Relaxed surfaces of ISbTe2Zn4 (I-42m)

Miller indices refer to the conventional cell with roughly a = 6.2 Å, c = 12.5 Å. A slab's termination, or an adsorbate's site, needn't be the most stable one. Unless it was free, the lattice is the bulk crystal's, which may come from another functional.

A (101) slab (6 I, 6 Sb, 12 Te and 24 Zn atoms), relaxed in r2SCAN with the first 22 atoms held:
48
Lattice="7.6097 0 0 -2.6005 11.2864 0 0 0 30.8778" pbc="T T F"
Zn 1.325 4.321 11.879
Zn 3.83 9.964 11.879
I 5.105 1.112 12.673
I 0 6.755 12.673
Zn 2.411 0.461 13.467
Zn 4.916 6.104 13.467
Te 1.3 2.8 14.056
Te 3.805 8.443 14.056
Zn 6.43 2.37 14.903
Zn 1.325 8.013 14.903
Sb 5.105 4.489 15.439
Sb 0 10.132 15.439
Zn 2.644 4.05 15.975
Zn 5.149 9.693 15.975
Te 6.405 0.535 16.822
Te 1.3 6.178 16.822
Zn -1.18 5.432 17.411
Zn 1.325 11.075 17.411
I 2.6 2.223 18.205
I 5.105 7.866 18.205
Zn -0.094 1.573 18.999
Zn 2.411 7.216 18.999
I 0.049 0.078 7.107
Te 3.831 1.847 8.298
Te -1.33 7.573 8.302
Zn 2.784 11.095 8.412
Zn -0.394 5.332 8.801
Zn 1.464 1.159 9.152
Zn 4.108 7.103 9.642
Sb 2.473 9.035 9.878
Sb 0.041 3.199 9.965
Zn 5.098 2.901 10.324
Zn -0.023 8.659 10.364
Te 3.825 5.064 11.271
Te -1.311 10.766 11.268
Te 6.391 3.916 19.588
Te 1.355 9.594 19.627
Zn 3.96 3.453 20.542
Zn -1.087 9.089 20.528
Sb 5.027 11.166 20.912
Sb 2.551 5.562 20.991
Zn 0.009 5.541 21.249
Zn 2.587 10.796 21.723
Zn 1.864 0.983 22.138
Zn 3.906 7.17 22.408
Te 4.156 1.788 22.603
Te -1.151 7.416 22.551
I 2.642 9.052 23.769

A (101) slab (6 I, 6 Sb, 12 Te and 24 Zn atoms), relaxed in r2SCAN:
48
Lattice="6.174 0 0 0 13.9108 0 0 0 30.8778" pbc="T T F"
I 6.103 13.845 7.112
Te 2.949 2.618 8.288
Te 6.061 9.678 8.282
Zn 1.145 11.929 8.451
Zn 4.586 4.4 8.78
Zn 4.522 0.664 9.2
Zn 1.204 7.962 9.618
Sb 3.129 12.526 9.912
Sb 0.233 5.599 9.964
Zn 4.474 10.383 10.257
Zn 1.509 3.361 10.374
Te 0.009 1.367 11.241
Te 3.155 8.338 11.317
Zn 4.86 6.331 11.913
Zn 1.762 13.365 11.903
I 0.046 11.149 12.639
I 3.161 4.183 12.659
Zn 4.861 1.98 13.445
Zn 1.737 9.021 13.489
Te 3.152 0.05 14.075
Te 0.068 7.022 14.07
Zn 1.447 4.916 14.903
Zn 4.576 11.86 14.866
Sb 0.07 2.83 15.42
Sb 3.157 9.816 15.458
Zn 1.489 0.785 16.012
Zn 4.534 7.73 15.975
Te 3.155 5.624 16.807
Te 0.065 12.596 16.802
Zn 4.824 3.625 17.389
Zn 1.774 10.665 17.433
I 3.133 1.496 18.239
I 0.074 8.463 18.219
Zn 1.773 6.314 18.965
Zn 4.849 13.192 18.975
Te 0.068 4.308 19.56
Te 3.096 11.279 19.636
Zn 4.596 9.285 20.503
Zn 1.387 2.262 20.621
Sb 3.32 7.047 20.914
Sb 0.042 0.119 20.966
Zn 4.291 4.683 21.26
Zn 1.435 11.982 21.678
Zn 1.499 8.246 22.098
Zn 4.232 0.717 22.427
Te 2.974 2.967 22.596
Te 6.036 10.027 22.59
I 3.016 12.711 23.766

A (101) slab (3 I, 3 Sb, 6 Te and 12 Zn atoms), relaxed in r2SCAN with the first 10 atoms held:
24
Lattice="6.174 0 0 -3.087 6.9554 0 0 0 30.0837" pbc="T T F"
Zn -1.4 6.414 11.879
I 3.087 4.215 12.673
Zn 4.774 2.017 13.467
Te 3.087 0.052 14.056
Zn 1.4 4.916 14.903
Sb 0 2.845 15.439
Zn 1.4 0.774 15.975
Te 3.087 5.638 16.822
Zn -1.4 3.674 17.411
I 3.087 1.475 18.205
I 2.954 6.899 7.222
Te 2.944 2.679 8.32
Zn -2.035 4.94 8.516
Zn 4.409 0.713 9.231
Sb -0.006 5.561 9.931
Zn 1.267 3.35 10.157
Te -0.064 1.365 11.318
Zn 1.723 6.29 18.923
Te 0.03 4.276 19.637
Zn 1.496 2.209 20.397
Sb 0.15 0.057 20.925
Zn -1.883 4.714 21.321
Zn 4.519 1.216 22.144
Te 2.86 2.996 22.611

A (110) slab (3 I, 3 Sb, 6 Te and 12 Zn atoms), relaxed in r2SCAN with the first 8 atoms held:
24
Lattice="7.6097 0 0 -2.6005 7.1516 0 0 0 25.3977" pbc="T T F"
Zn 6.285 0.928 11.506
Te 3.805 0 11.709
Te -1.3 3.576 11.709
Zn 1.18 4.504 11.913
I 0 0 13.892
Zn 2.694 1.026 13.892
Sb 2.505 3.576 13.892
Zn 4.965 4.269 13.892
Te 3.734 0.138 7.2
Te 6.155 3.595 7.2
Zn 0.693 4.845 7.807
Zn 6.075 1.075 7.903
Zn 2.497 0.657 9.467
I 2.468 3.601 9.481
Zn 5.245 4.581 9.467
Sb -2.569 7.129 9.556
Zn 1.226 4.471 15.928
Te -1.292 3.595 16.088
Te 1.19 7.137 16.088
Zn 6.165 1.012 16.766
Zn 1.937 0.841 17.687
Zn 4.88 5.044 17.687
I 2.526 3.561 18.235
Sb 7.406 0.143 18.842

A (102) slab (5 I, 5 Sb, 10 Te and 20 Zn atoms), relaxed in r2SCAN:
40
Lattice="6.174 0 0 0 17.5461 0 0 0 23.341" pbc="T T F"
Sb 6.029 8.81 6.789
Te 6.078 4.329 7.136
Te 6.159 13.13 7.056
I 0.099 0.054 7.383
Zn 0.959 6.695 7.641
Zn 1.173 10.825 7.672
Zn 1.279 2.391 8.013
Zn 1.364 15.036 7.979
Zn 5.04 9.058 9.142
Zn 4.592 13.186 9.152
I 3.129 6.571 9.393
Te 3.177 10.97 9.383
Zn 4.886 4.315 9.491
Te 3.234 2.205 9.638
Sb 3.278 15.351 9.57
Zn 4.645 17.499 9.71
Te 0.111 8.845 11.536
Zn 1.837 10.906 11.648
Zn 1.482 2.288 11.668
Sb 0.061 4.428 11.671
Zn 1.482 6.568 11.673
I 0.116 13.201 11.671
Zn 1.837 15.496 11.693
Te 0.111 0.011 11.805
Zn 4.645 8.903 13.631
Te 3.234 6.652 13.703
Sb 3.278 11.051 13.771
I 3.129 2.285 13.948
Zn 4.886 4.542 13.85
Te 3.177 15.432 13.958
Zn 4.592 13.217 14.189
Zn 5.04 17.345 14.199
Zn 1.279 6.465 15.328
Zn 1.364 11.367 15.362
Zn 0.959 2.161 15.7
Zn 1.173 15.577 15.669
I 0.099 8.802 15.958
Te 6.078 4.527 16.205
Te 6.159 13.273 16.285
Sb 6.029 0.047 16.552

A (211) slab (4 I, 4 Sb, 8 Te and 16 Zn atoms), relaxed in r2SCAN with the first 13 atoms held:
32
Lattice="7.6097 0 0 0.0959 11.5817 0 0 0 24.6504" pbc="T T F"
Zn 6.38 9.822 10.61
Te 3.901 10.759 10.771
Zn 5.295 5.673 11.058
I 2.6 6.624 11.445
Zn 3.78 1.706 11.58
Te 1.3 2.489 12.119
Zn 2.556 9.294 12.532
Sb 0.096 9.936 12.793
Zn 1.275 4.865 13.305
Te 6.405 5.801 13.467
Zn 0.19 0.716 13.754
I 5.105 1.666 14.141
Zn 6.38 8.33 14.276
Sb 2.359 8.37 6.852
Te 1.089 4.056 7.726
Zn 4.484 7.731 7.939
Zn 1.266 6.609 8.41
Zn 3.388 3.628 8.542
I 0.01 0.005 8.688
Zn 2.374 10.072 8.771
Te 6.476 7.424 9.434
Zn 0.127 2.629 9.759
Sb 5.241 3.263 10.135
Te 3.874 9.116 14.818
Zn 3.276 0.042 15.254
Sb 2.625 4.977 15.489
Zn 5.191 4.631 15.595
Zn 2.085 7.409 15.862
Te 1.111 0.867 16.206
Zn 0.863 3.488 16.613
I 7.498 8.38 16.773
Te 6.263 3.902 17.715
